Relaxed surfaces of WTiP2O10 (P4/n)

Miller indices refer to the conventional cell with roughly a = 6.2 Å, c = 7.8 Å. A slab's termination, or an adsorbate's site, needn't be the most stable one. Unless it was free, the lattice is the bulk crystal's, which may come from another functional.

A (001) slab (40 O, 8 P, 4 Ti and 4 W atoms), relaxed in r2SCAN+rVV10+U:
56
Lattice="6.2483 0 0 0 6.2483 0 0 0 32.2953" pbc="T T F"
O 1.562 1.562 7.242
W 1.562 1.562 8.928
O 3.478 1.337 9.112
O 5.895 1.787 9.112
O 1.787 3.478 9.112
O 1.337 5.895 9.112
P 4.686 1.562 10.056
P 1.562 4.686 10.056
O 4.924 0.309 10.868
O 4.448 2.815 10.868
O 0.309 4.448 10.868
O 2.815 4.924 10.868
O 1.562 1.562 11.097
Ti 4.686 4.686 11.354
Ti 1.562 1.562 12.808
O 4.686 4.686 13.062
O 3.454 1.303 13.207
O 5.918 1.821 13.207
O 1.821 3.454 13.207
O 1.303 5.918 13.207
P 4.686 1.562 14.029
P 1.562 4.686 14.029
O 4.92 0.346 14.976
O 4.452 2.778 14.976
O 0.346 4.452 14.976
O 2.778 4.92 14.976
W 4.686 4.686 15.161
O 1.562 1.562 15.415
O 4.686 4.686 16.88
W 1.562 1.562 17.134
O 3.47 1.328 17.319
O 5.902 1.796 17.319
O 1.796 3.47 17.319
O 1.328 5.902 17.319
P 4.686 1.562 18.266
P 1.562 4.686 18.266
O 4.945 0.33 19.088
O 4.427 2.794 19.088
O 0.33 4.427 19.088
O 2.794 4.945 19.088
O 1.562 1.562 19.233
Ti 4.686 4.686 19.488
Ti 1.562 1.562 20.941
O 4.686 4.686 21.198
O 3.434 1.324 21.427
O 5.939 1.8 21.427
O 1.8 3.434 21.427
O 1.324 5.939 21.427
P 4.686 1.562 22.239
P 1.562 4.686 22.239
O 4.912 0.353 23.183
O 4.461 2.771 23.183
O 0.353 4.461 23.183
O 2.771 4.912 23.183
W 4.686 4.686 23.368
O 4.686 4.686 25.053

A (001) slab (60 O, 12 P, 6 Ti and 6 W atoms), relaxed in r2SCAN+rVV10+U with the first 32 atoms held:
84
Lattice="6.2483 0 0 0 6.2483 0 0 0 40.3312" pbc="T T F"
W 4.686 4.686 15.161
O 1.562 1.562 15.406
O 4.686 4.686 16.889
W 1.562 1.562 17.134
O 3.471 1.306 17.289
O 5.902 1.818 17.289
O 1.818 3.471 17.289
O 1.306 5.902 17.289
P 4.686 1.562 18.225
P 1.562 4.686 18.225
O 4.966 0.328 19.041
O 4.407 2.796 19.041
O 0.328 4.407 19.041
O 2.796 4.966 19.041
O 1.562 1.562 19.204
Ti 4.686 4.686 19.391
Ti 1.562 1.562 20.94
O 4.686 4.686 21.128
O 3.452 1.282 21.29
O 5.921 1.842 21.29
O 1.842 3.452 21.29
O 1.282 5.921 21.29
P 4.686 1.562 22.106
P 1.562 4.686 22.106
O 4.942 0.347 23.042
O 4.431 2.778 23.042
O 0.347 4.431 23.042
O 2.778 4.942 23.042
W 4.686 4.686 23.197
O 1.562 1.562 23.442
O 4.686 4.686 24.925
W 1.562 1.562 25.17
O 1.562 1.562 7.251
W 1.562 1.562 8.936
O 3.478 1.337 9.12
O 5.895 1.787 9.12
O 1.787 3.478 9.12
O 1.337 5.895 9.12
P 4.686 1.562 10.063
P 1.562 4.686 10.063
O 4.924 0.309 10.875
O 4.448 2.815 10.875
O 0.309 4.448 10.875
O 2.815 4.924 10.875
O 1.562 1.562 11.106
Ti 4.686 4.686 11.36
Ti 1.562 1.562 12.818
O 4.686 4.686 13.07
O 3.456 1.299 13.208
O 5.916 1.825 13.208
O 1.825 3.456 13.208
O 1.299 5.916 13.208
P 4.686 1.562 14.031
P 1.562 4.686 14.031
O 4.924 0.344 14.975
O 4.449 2.78 14.975
O 0.344 4.449 14.975
O 2.78 4.924 14.975
O 3.468 1.325 25.356
O 5.904 1.799 25.356
O 1.799 3.468 25.356
O 1.325 5.904 25.356
P 4.686 1.562 26.3
P 1.562 4.686 26.3
O 4.949 0.332 27.123
O 4.423 2.792 27.123
O 0.332 4.423 27.123
O 2.792 4.949 27.123
O 1.562 1.562 27.261
Ti 4.686 4.686 27.513
Ti 1.562 1.562 28.971
O 4.686 4.686 29.225
O 3.433 1.324 29.456
O 5.939 1.8 29.456
O 1.8 3.433 29.456
O 1.324 5.939 29.456
P 4.686 1.562 30.268
P 1.562 4.686 30.268
O 4.912 0.354 31.211
O 4.461 2.771 31.211
O 0.354 4.461 31.211
O 2.771 4.912 31.211
W 4.686 4.686 31.395
O 4.686 4.686 33.08
